Relaxed surfaces of K2ZnSe2 (Ibam)

Miller indices refer to the conventional cell with roughly a = 7.0 Å, b = 12.9 Å, c = 6.5 Å. A slab's termination, or an adsorbate's site, needn't be the most stable one. Unless it was free, the lattice is the bulk crystal's, which may come from another functional.

A (010) slab (8 K, 8 Se and 4 Zn atoms), relaxed in r2SCAN:
20
Lattice="6.4511 0 0 0 6.913 0 0 0 25.9503" pbc="T T F"
K 3.226 1.282 7.812
K 0 5.631 7.812
Se 0 2.119 8.301
Se 3.226 4.794 8.301
Zn 1.613 3.456 9.677
Zn 4.838 3.456 9.677
Se 3.226 2.135 11.049
Se 0 4.778 11.049
K 0 1.208 11.576
K 3.226 5.705 11.576
K 3.226 2.248 14.375
K 0 4.665 14.375
Se 0 1.322 14.901
Se 3.226 5.591 14.901
Zn 1.613 0 16.273
Zn 4.838 0 16.273
Se 3.226 1.337 17.65
Se 0 5.576 17.65
K 0 2.174 18.138
K 3.226 4.738 18.138

A (110) slab (12 K, 12 Se and 6 Zn atoms), relaxed in r2SCAN:
30
Lattice="6.4511 0 0 3.2255 7.4465 0 0 0 33.552" pbc="T T F"
K 6.451 0.58 7.957
Se 3.226 0.532 8.836
K 6.451 4.733 9.646
Se 3.226 5.629 10.137
Zn 4.861 7.431 10.68
Zn 8.041 7.431 10.68
Se 6.451 1.832 11.159
K 3.226 2.736 11.681
Se 6.451 6.845 12.504
K 3.226 6.804 13.538
K 6.451 3.827 13.907
Se 3.226 3.8 14.96
K 3.226 0.488 15.677
Se 6.451 1.379 16.25
Zn 1.616 3.209 16.776
Zn 4.835 3.209 16.776
Se 6.451 5.039 17.302
K 3.226 5.93 17.875
Se 3.226 2.618 18.592
K 6.451 2.591 19.645
K 6.451 7.06 20.014
Se 3.226 7.019 21.048
K 3.226 3.682 21.871
Se 6.451 4.586 22.393
Zn 4.816 6.434 22.872
Zn 8.086 6.434 22.872
Se 3.226 0.789 23.415
K 6.451 1.684 23.906
Se 3.226 5.886 24.716
K 6.451 5.838 25.595

A (130) slab (12 K, 12 Se and 6 Zn atoms), relaxed in r2SCAN:
30
Lattice="6.4511 0 0 3.2255 12.2894 0 0 0 28.5964" pbc="T T F"
K 6.451 5.448 7.887
Se 3.226 5.603 8.762
Se 6.451 7.812 10.203
K 3.226 8.724 10.193
Zn 1.62 5.926 10.646
Zn 4.831 5.926 10.646
K 3.226 3.044 10.959
Se 6.451 4.074 10.956
K 6.451 10.723 11.65
Se 3.226 11.205 12.431
Se 3.226 6.272 12.527
K 6.451 6.763 13.439
Se 3.226 1.185 13.724
K 6.451 2.272 13.721
Zn 4.8 11.666 14.298
Zn 8.102 11.666 14.298
K 3.226 8.77 14.876
Se 6.451 9.857 14.872
K 3.226 4.28 15.157
Se 6.451 4.77 16.069
Se 3.226 12.127 16.165
K 3.226 0.319 16.946
Se 3.226 6.968 17.641
K 6.451 7.998 17.637
Zn 1.605 5.117 17.95
Zn 4.846 5.117 17.95
K 6.451 2.318 18.403
Se 3.226 3.231 18.393
Se 6.451 5.44 19.835
K 3.226 5.595 20.709

A (100) slab (12 K, 12 Se and 6 Zn atoms), relaxed in r2SCAN:
30
Lattice="6.4511 0 0 0 13.1913 0 0 0 26.9713" pbc="T T F"
K 0 4.765 7.917
K 3.226 8.426 7.917
Se 3.226 5.253 8.665
Se 0 7.938 8.665
Zn 1.613 6.596 10.029
Zn 4.838 6.596 10.029
Se 0 5.206 11.343
Se 3.226 7.985 11.343
K 0 1.906 11.355
K 3.226 11.285 11.355
Se 3.226 1.351 12.142
Se 0 11.84 12.142
K 3.226 4.639 12.201
K 0 8.552 12.201
Zn 1.613 0 13.486
Zn 4.838 0 13.486
Se 0 1.351 14.83
K 0 4.639 14.77
K 3.226 8.552 14.77
Se 3.226 11.84 14.83
K 3.226 1.906 15.617
Se 3.226 5.206 15.628
Se 0 7.985 15.628
K 0 11.285 15.617
Zn 1.613 6.596 16.942
Zn 4.838 6.596 16.942
Se 0 5.253 18.306
Se 3.226 7.938 18.306
K 3.226 4.765 19.054
K 0 8.426 19.054
